Relaxed surfaces of Sc3CoGa5 (Amm2)

Miller indices refer to the conventional cell with roughly a = 4.1 Å, b = 11.8 Å, c = 6.3 Å. A slab's termination, or an adsorbate's site, needn't be the most stable one. Unless it was free, the lattice is the bulk crystal's, which may come from another functional.

A (011) slab (4 Co, 20 Ga and 12 Sc atoms), relaxed in r2SCAN with the first 16 atoms held:
36
Lattice="6.68 0 0 0 8.1693 0 0 0 25.3737" pbc="T T F"
Ga 5.231 2.042 10.607
Ga 5.231 6.127 10.607
Sc 3.243 0 11.104
Sc 3.243 4.085 11.104
Sc 6.679 0 11.78
Sc 6.679 4.085 11.78
Ga 1.775 2.042 12.345
Ga 1.775 6.127 12.345
Ga 4.279 2.042 13.029
Ga 4.279 6.127 13.029
Sc 2.454 0 14.278
Sc 2.454 4.085 14.278
Ga 5.228 0 14.474
Ga 0.277 2.042 14.472
Ga 5.228 4.085 14.474
Ga 0.277 6.127 14.472
Ga 0.304 2.042 7.733
Ga 0.304 6.127 7.733
Sc 5.325 0 8.601
Sc 5.325 4.085 8.601
Ga 1.513 0 8.884
Ga 3.211 2.042 8.937
Ga 1.513 4.085 8.884
Ga 3.211 6.127 8.937
Co 0.933 2.042 10.135
Co 0.933 6.127 10.135
Co 4.619 2.042 15.655
Co 4.619 6.127 15.655
Ga 2.173 2.042 16.314
Ga 2.173 6.127 16.314
Sc 0.329 0 16.625
Sc 0.329 4.085 16.625
Sc 3.896 0 17.061
Sc 3.896 4.085 17.061
Ga 5.748 2.042 17.855
Ga 5.748 6.127 17.855

A (011) slab (8 Co, 40 Ga and 24 Sc atoms), relaxed in r2SCAN with the first 28 atoms held:
72
Lattice="6.68 0 0 0 16.3386 0 0 0 26.0577" pbc="T T F"
Sc 3.243 0 11.104
Sc 3.243 4.085 11.104
Sc 3.243 8.169 11.104
Sc 3.243 12.254 11.104
Sc 6.679 0 11.78
Sc 6.679 4.085 11.78
Sc 6.679 8.169 11.78
Sc 6.679 12.254 11.78
Ga 1.775 2.042 12.345
Ga 1.775 6.127 12.345
Ga 1.775 10.212 12.345
Ga 1.775 14.296 12.345
Ga 4.279 2.042 13.029
Ga 4.279 6.127 13.029
Ga 4.279 10.212 13.029
Ga 4.279 14.296 13.029
Sc 2.454 0 14.278
Sc 2.454 4.085 14.278
Sc 2.454 8.169 14.278
Sc 2.454 12.254 14.278
Ga 5.228 0 14.474
Ga 0.277 2.042 14.472
Ga 5.228 4.085 14.474
Ga 0.277 6.127 14.472
Ga 5.228 8.169 14.474
Ga 0.277 10.212 14.472
Ga 5.228 12.254 14.474
Ga 0.277 14.296 14.472
Ga 0.31 10.156 7.715
Ga 0.311 14.352 7.715
Sc 5.354 0.082 8.619
Sc 5.354 8.087 8.619
Sc 5.35 12.254 8.566
Sc 5.337 4.085 8.686
Ga 3.218 2.063 8.84
Ga 3.218 6.106 8.839
Ga 1.545 12.254 8.82
Ga 1.512 0.018 8.876
Ga 1.484 4.085 8.948
Ga 1.512 8.151 8.876
Ga 3.227 10.185 8.915
Ga 3.227 14.323 8.915
Co 0.939 2.031 10.022
Co 0.939 6.138 10.022
Co 0.956 10.247 10.132
Co 0.956 14.262 10.131
Ga 5.249 10.201 10.532
Ga 5.249 14.307 10.532
Ga 5.23 2.051 10.564
Ga 5.23 6.119 10.564
Co 4.667 2.057 15.681
Co 4.666 6.112 15.682
Co 4.573 10.2 15.654
Co 4.573 14.308 15.653
Ga 2.252 2.072 16.125
Ga 2.251 6.097 16.125
Ga 2.143 10.167 16.347
Ga 2.143 14.341 16.347
Sc 0.225 4.085 16.635
Sc 0.318 0.144 16.736
Sc 0.318 8.025 16.737
Sc 0.319 12.254 16.655
Sc 3.858 12.254 17.073
Sc 3.791 0.106 17.217
Sc 3.79 8.063 17.218
Sc 3.64 4.085 17.426
Ga 5.698 10.158 17.797
Ga 5.7 14.351 17.797
Ga 5.612 2.101 18.059
Ga 5.613 6.069 18.059
Ga 1.525 2.412 18.562
Ga 1.527 5.761 18.563

A (102) slab (10 Co, 50 Ga and 30 Sc atoms), relaxed in r2SCAN with the first 32 atoms held:
90
Lattice="10.3391 0 0 0 11.7615 0 0 0 26.2127" pbc="T T F"
Sc 4.534 2.535 11.09
Sc 9.704 3.345 11.09
Sc 9.704 8.416 11.09
Sc 4.534 9.226 11.09
Ga 1.824 1.831 11.252
Ga 6.994 4.049 11.252
Ga 6.994 7.712 11.252
Ga 1.824 9.93 11.252
Co 6.059 0 12.457
Co 0.889 5.881 12.457
Ga 8.462 0 12.691
Ga 3.293 5.881 12.691
Sc 3.226 0 12.776
Sc 8.396 5.881 12.776
Ga 0.241 1.521 13.293
Ga 5.41 4.36 13.293
Ga 5.41 7.402 13.293
Ga 0.241 10.241 13.293
Sc 7.762 2.535 13.594
Sc 2.592 3.345 13.594
Sc 2.592 8.416 13.594
Sc 7.762 9.226 13.594
Ga 5.052 1.831 13.756
Ga 10.221 4.049 13.756
Ga 10.221 7.712 13.756
Ga 5.052 9.93 13.756
Co 9.286 0 14.961
Co 4.117 5.881 14.961
Ga 1.351 0 15.194
Ga 6.52 5.881 15.194
Sc 6.454 0 15.28
Sc 1.284 5.881 15.28
Ga 2.475 0 7.311
Ga 7.644 5.881 7.311
Co 0.156 0 7.869
Co 5.325 5.881 7.869
Sc 6.949 0 8.152
Ga 4.367 1.504 8.211
Ga 9.537 4.377 8.211
Sc 1.779 5.881 8.152
Ga 9.537 7.385 8.211
Ga 4.367 10.257 8.211
Ga 8.965 1.856 8.537
Sc 1.472 2.343 8.531
Sc 6.642 3.537 8.531
Ga 3.796 4.025 8.537
Ga 3.796 7.737 8.537
Sc 6.642 8.224 8.531
Sc 1.472 9.418 8.531
Ga 8.965 9.906 8.537
Co 2.691 0 9.846
Co 7.861 5.881 9.846
Ga 5.092 0 10.298
Ga 10.261 5.881 10.298
Sc 10.238 0 10.381
Sc 5.068 5.881 10.381
Ga 7.393 1.512 10.748
Ga 2.223 4.369 10.748
Ga 2.223 7.393 10.748
Ga 7.393 10.25 10.748
Ga 3.477 1.476 15.783
Ga 8.647 4.405 15.783
Ga 8.647 7.357 15.783
Ga 3.477 10.285 15.783
Sc 0.644 2.546 16.105
Sc 5.814 3.334 16.105
Sc 5.814 8.427 16.105
Sc 0.644 9.215 16.105
Ga 8.271 1.848 16.235
Ga 3.101 4.033 16.235
Ga 3.101 7.728 16.235
Ga 8.271 9.914 16.235
Co 2.183 0 17.613
Co 7.353 5.881 17.613
Ga 4.675 0 17.753
Ga 9.845 5.881 17.753
Sc 9.529 0 17.873
Sc 4.36 5.881 17.873
Ga 6.812 1.411 18.366
Ga 1.643 4.47 18.366
Ga 1.643 7.291 18.366
Ga 6.812 10.351 18.366
Sc 3.753 2.503 18.559
Sc 8.922 3.377 18.559
Sc 8.922 8.384 18.559
Sc 3.753 9.258 18.559
Ga 1.014 1.869 18.805
Ga 6.184 4.012 18.805
Ga 6.184 7.75 18.805
Ga 1.014 9.893 18.805

A (140) slab (6 Co, 30 Ga and 18 Sc atoms, net moment 0.4 μB), relaxed in r2SCAN with the first 18 atoms held:
54
Lattice="6.3371 0 0 3.1686 10.0658 0 0 0 28.3538" pbc="T T F"
Co 1.182 1.778 12.223
Sc 7.373 4.917 13.087
Ga 5.994 7.459 13.123
Sc 3.17 0.121 13.416
Ga 6.23 0.121 13.416
Ga 8.577 7.64 13.375
Ga 5.408 2.667 13.457
Ga 2.825 2.848 13.709
Sc 4.205 5.39 13.745
Co 4.35 8.529 14.609
Sc 1.036 1.602 15.474
Ga 5.994 4.144 15.509
Ga 2.24 4.325 15.761
Ga 3.062 6.871 15.802
Sc 6.339 6.871 15.802
Ga 8.577 9.418 15.844
Sc 4.205 2.075 16.131
Ga 5.994 9.599 16.095
Co 7.335 8.437 7.937
Ga 2.783 3.915 8.278
Sc 4.108 1.456 8.355
Ga 6.232 6.462 8.411
Ga 5.342 4.089 8.536
Ga 5.302 9.407 8.56
Sc 3.283 6.708 8.7
Ga 9.212 9.557 8.827
Sc 1 1.995 8.999
Co 7.592 5.058 9.812
Sc 7.33 8.159 10.543
Ga 2.793 0.691 10.743
Ga 5.403 0.876 10.979
Sc 3.178 3.414 11.045
Ga 6.206 3.446 11.049
Ga 5.408 5.963 11.015
Ga 2.845 6.168 11.334
Sc 4.185 8.702 11.351
Co 4.338 5.166 16.974
Ga 6.007 0.836 17.878
Sc 4.185 8.358 17.861
Ga 2.231 1.021 18.193
Ga 3.096 3.515 18.235
Sc 6.304 3.583 18.173
Ga 2.256 6.083 18.231
Ga 5.948 6.302 18.476
Sc 7.362 8.847 18.565
Co 4.396 1.77 19.506
Sc 4.185 5.05 20.279
Ga 2.812 7.509 20.376
Sc 0.113 0.248 20.484
Ga 3.025 0.189 20.689
Ga 2.195 2.728 20.68
Ga 5.371 7.73 20.664
Sc 7.291 5.464 20.828
Ga 5.931 3.022 20.936

A (031) slab (8 Co, 40 Ga and 24 Sc atoms), relaxed in r2SCAN with the first 28 atoms held:
72
Lattice="8.1693 0 0 0 11.1777 0 0 0 27.258" pbc="T T F"
Ga 2.042 10.321 11.126
Ga 6.127 10.321 11.126
Ga 2.042 6.46 11.346
Ga 6.127 6.46 11.346
Ga 0 3.003 11.361
Ga 4.085 3.003 11.361
Co 2.042 4.099 12.039
Co 6.127 4.099 12.039
Ga 2.042 1.504 12.222
Ga 6.127 1.504 12.222
Ga 2.042 8.493 12.969
Ga 6.127 8.493 12.969
Sc 0 5.79 13.085
Sc 4.085 5.79 13.085
Sc 0 10.698 13.14
Sc 4.085 10.698 13.14
Sc 0 2.641 14.118
Sc 4.085 2.641 14.118
Ga 2.042 4.533 14.461
Ga 6.127 4.533 14.461
Ga 2.042 0.671 14.68
Ga 6.127 0.671 14.68
Ga 0 8.392 14.695
Ga 4.085 8.392 14.695
Co 2.042 9.488 15.373
Co 6.127 9.488 15.373
Ga 2.042 6.893 15.556
Ga 6.127 6.893 15.556
Sc 0 2.891 7.496
Sc 4.085 2.891 7.496
Ga 2.042 4.911 7.664
Ga 6.127 4.911 7.664
Ga 2.042 0.754 7.77
Ga 6.127 0.754 7.77
Ga 0 9.058 8.001
Ga 4.085 9.058 8.001
Ga 2.042 7.31 8.814
Ga 6.127 7.31 8.814
Co 2.042 9.783 8.827
Co 6.127 9.783 8.827
Ga 2.042 3.056 9.618
Ga 6.127 3.056 9.618
Sc 0 0.36 9.673
Sc 4.085 0.36 9.673
Sc 0 5.308 9.731
Sc 4.085 5.308 9.731
Sc 0 8.404 10.749
Sc 4.085 8.404 10.749
Ga 2.042 2.631 16.348
Ga 6.127 2.631 16.348
Sc 0 0.217 16.484
Sc 4.085 0.217 16.484
Sc 0 4.74 16.592
Sc 4.085 4.74 16.592
Sc 0 8.101 17.404
Sc 4.085 8.101 17.404
Ga 2.042 9.963 17.784
Ga 6.127 9.963 17.784
Ga 2.042 6.182 18.011
Ga 6.127 6.182 18.011
Co 2.042 3.827 18.57
Co 6.127 3.827 18.57
Ga 0 2.642 18.793
Ga 4.085 2.642 18.793
Ga 2.042 1.171 18.92
Ga 6.127 1.171 18.92
Sc 0 5.461 19.639
Sc 4.085 5.461 19.639
Ga 2.042 8.152 19.719
Ga 6.127 8.152 19.719
Sc 0 10.31 19.726
Sc 4.085 10.31 19.726

A (122) slab (6 Co, 30 Ga and 18 Sc atoms, net moment 0.8 μB), relaxed in r2SCAN with the first 18 atoms held:
54
Lattice="6.68 0 0 3.0059 9.8925 0 0 0 27.8336" pbc="T T F"
Ga 3.282 3.314 12.057
Ga 4.781 7.887 12.604
Sc 3.243 0.38 12.731
Co 0.942 2.673 12.996
Sc 5.459 5.11 13.049
Ga 1.554 4.999 13.211
Ga 7.285 7.501 13.169
Sc -0.001 -0.001 13.289
Ga 5.231 2.347 13.473
Ga 3.282 6.687 14.361
Ga 1.775 1.367 14.908
Sc 3.243 3.754 15.035
Co 7.622 6.046 15.299
Sc 5.459 8.483 15.352
Ga 4.279 0.981 15.473
Ga 8.234 8.372 15.514
Sc 6.679 3.372 15.593
Ga 5.231 5.72 15.777
Ga 6.024 6.264 7.645
Ga 4.761 1.159 7.912
Sc 6.235 3.469 8.06
Sc 8.479 8.305 8.429
Ga 0.639 0.823 8.477
Co 3.883 5.855 8.472
Ga 4.576 8.195 8.571
Ga 8.221 5.467 8.657
Sc 2.91 3.014 8.842
Ga 6.288 9.866 9.704
Ga 4.811 4.507 10.259
Sc 6.284 6.976 10.466
Sc 5.471 1.751 10.742
Co 3.968 9.177 10.71
Ga 7.32 4.151 10.812
Ga 1.524 1.589 10.952
Sc 2.987 6.485 10.953
Ga 8.263 8.874 11.157
Ga 0.282 0.187 16.672
Ga 1.752 4.732 17.221
Sc 3.247 7.129 17.336
Co 7.662 9.407 17.628
Sc 2.501 2.016 17.696
Ga 4.291 4.397 17.709
Ga 5.316 1.823 17.936
Sc 6.721 6.777 17.926
Ga 5.243 9.101 18.031
Ga 6.934 3.555 19.219
Ga 8.587 8.049 19.634
Sc 0.363 0.518 19.75
Co 4.416 3.05 19.744
Sc 2.475 5.264 19.929
Sc 3.734 0.213 20.053
Ga 5.241 5.309 20.105
Ga 4.469 7.74 20.092
Ga 2.247 2.46 20.514

A (131) slab (8 Co, 40 Ga and 24 Sc atoms), relaxed in r2SCAN with the first 36 atoms held:
72
Lattice="10.5528 0 0 0.423 11.1697 0 0 0 24.1214" pbc="T T F"
Ga 7.218 4.662 10.033
Ga 2.153 10.247 10.033
Ga 6.933 0.809 10.203
Ga 1.868 6.394 10.203
Sc 4.228 0.241 10.258
Sc 4.379 5.147 10.301
Sc 9.716 5.826 10.258
Sc 9.867 10.732 10.301
Co 1.341 4.051 10.739
Co 6.829 9.636 10.739
Ga 1.127 1.462 10.881
Ga 6.615 7.047 10.881
Sc 8.944 2.704 11.059
Sc 3.879 8.289 11.059
Ga 3.309 2.88 11.506
Ga 5.985 2.88 11.46
Ga 0.92 8.465 11.46
Ga 8.797 8.465 11.506
Ga 10.38 4.543 12.616
Ga 5.315 10.128 12.616
Sc 7.39 0.121 12.841
Ga 10.095 0.689 12.785
Sc 2.325 5.706 12.841
Ga 5.031 6.274 12.785
Sc 7.541 5.027 12.884
Sc 2.476 10.612 12.884
Co 4.503 3.931 13.322
Co 9.991 9.516 13.322
Ga 4.29 1.343 13.464
Ga 9.777 6.927 13.464
Sc 1.553 2.584 13.642
Sc 7.041 8.169 13.642
Ga 9.147 2.76 14.043
Ga 4.082 8.345 14.043
Ga 6.471 2.76 14.089
Ga 1.406 8.345 14.089
Ga 4.238 4.802 7.406
Ga 9.726 10.387 7.406
Ga 4.047 0.809 7.518
Ga 9.535 6.394 7.518
Sc 1.24 0.426 7.783
Sc 1.426 5.161 7.819
Sc 6.728 6.011 7.783
Sc 6.914 10.746 7.819
Ga 8.571 1.601 8.131
Ga 3.506 7.186 8.131
Sc 5.987 2.817 8.297
Co 8.765 4.199 8.289
Sc 0.922 8.402 8.297
Co 3.7 9.784 8.289
Ga 2.946 2.879 8.705
Ga 8.434 8.464 8.705
Ga 0.181 2.91 8.853
Ga 5.669 8.495 8.853
Sc 0.024 0.014 15.397
Ga 2.947 4.47 15.37
Sc 5.512 5.599 15.397
Ga 8.435 10.055 15.37
Sc 10.714 4.93 15.477
Sc 5.649 10.514 15.477
Ga 2.77 0.577 15.59
Ga 8.258 6.162 15.59
Co 7.723 3.815 15.809
Co 2.658 9.4 15.809
Ga 7.431 1.259 16.189
Sc 4.725 2.517 16.152
Ga 2.366 6.844 16.189
Sc 10.213 8.102 16.152
Ga 1.577 2.567 16.499
Ga 7.065 8.152 16.499
Ga 9.637 2.599 16.643
Ga 4.572 8.184 16.643

A (051) slab (10 Co, 50 Ga and 30 Sc atoms, net moment 1.1 μB), relaxed in r2SCAN with the first 30 atoms held:
90
Lattice="8.1693 0 0 0 16.899 0 0 0 25.9264" pbc="T T F"
Sc 0 14.018 10.921
Sc 4.085 14.018 10.921
Ga 2.042 1.57 11.492
Ga 6.127 1.57 11.492
Sc 0 5.943 11.492
Sc 4.085 5.943 11.492
Ga 2.042 12.197 11.861
Ga 6.127 12.197 11.861
Ga 0 8.812 12.557
Ga 4.085 8.812 12.557
Sc 0 16.706 12.783
Sc 4.085 16.706 12.783
Co 2.042 10.02 13.006
Co 6.127 10.02 13.006
Sc 0 3.06 13.127
Sc 4.085 3.06 13.127
Ga 2.042 4.982 13.089
Ga 6.127 4.982 13.089
Ga 2.042 14.511 13.051
Ga 6.127 14.511 13.051
Ga 2.042 7.512 13.697
Ga 6.127 7.512 13.697
Sc 0 11.884 13.698
Sc 4.085 11.884 13.698
Ga 2.042 1.239 14.066
Ga 6.127 1.239 14.066
Ga 0 14.753 14.763
Ga 4.085 14.753 14.763
Sc 0 5.748 14.989
Sc 4.085 5.748 14.989
Ga 2.042 0.06 7.765
Ga 4.105 14.027 8.137
Ga 8.149 14.027 8.137
Ga 2.042 2.503 8.498
Ga 2.042 10.013 8.538
Ga 6.127 9.964 8.538
Sc 4.111 4.559 8.588
Sc 8.143 4.559 8.588
Ga 6.127 2.359 8.673
Sc 0.003 8.021 8.712
Sc 4.082 8.021 8.712
Co 2.042 14.911 8.659
Co 6.127 14.801 8.998
Sc 4.448 16.799 9.117
Sc 7.806 16.799 9.117
Ga 6.127 12.435 9.203
Ga 2.042 12.541 9.218
Ga 2.042 6.208 9.455
Ga 6.127 6.225 9.474
Ga 0.013 2.628 10.401
Ga 4.071 2.628 10.401
Sc 0.006 10.76 10.513
Sc 4.079 10.76 10.513
Co 2.042 4.04 10.773
Co 6.127 4.061 10.776
Ga 2.042 8.56 10.788
Ga 6.127 8.56 10.792
Ga 2.042 16.028 10.757
Ga 6.127 15.945 11.041
Ga 2.042 3.581 15.217
Ga 6.127 3.576 15.222
Sc 0.003 9.056 15.296
Sc 4.082 9.056 15.296
Ga 2.042 10.944 15.349
Ga 6.127 10.937 15.336
Co 2.042 16.027 15.293
Co 6.127 15.987 15.293
Ga 6.127 13.469 15.844
Sc 0.004 1.267 15.985
Sc 4.081 1.267 15.985
Ga 2.042 13.451 16.016
Ga 2.042 7.319 16.241
Ga 6.127 7.321 16.232
Co 2.042 5.164 17.23
Co 6.127 5.175 17.226
Sc 4.099 11.666 17.252
Sc 8.155 11.666 17.252
Ga 6.127 0.02 17.543
Ga 6.127 9.529 17.539
Sc 0.162 15.097 17.457
Sc 3.922 15.097 17.457
Ga 4.098 4.096 17.646
Ga 8.156 4.096 17.646
Ga 2.042 9.522 17.557
Ga 2.042 0.191 17.69
Ga 6.127 2.632 17.708
Ga 2.042 2.694 17.724
Sc 4.086 6.92 17.985
Sc 8.168 6.92 17.985
Ga 6.127 13.583 18.416
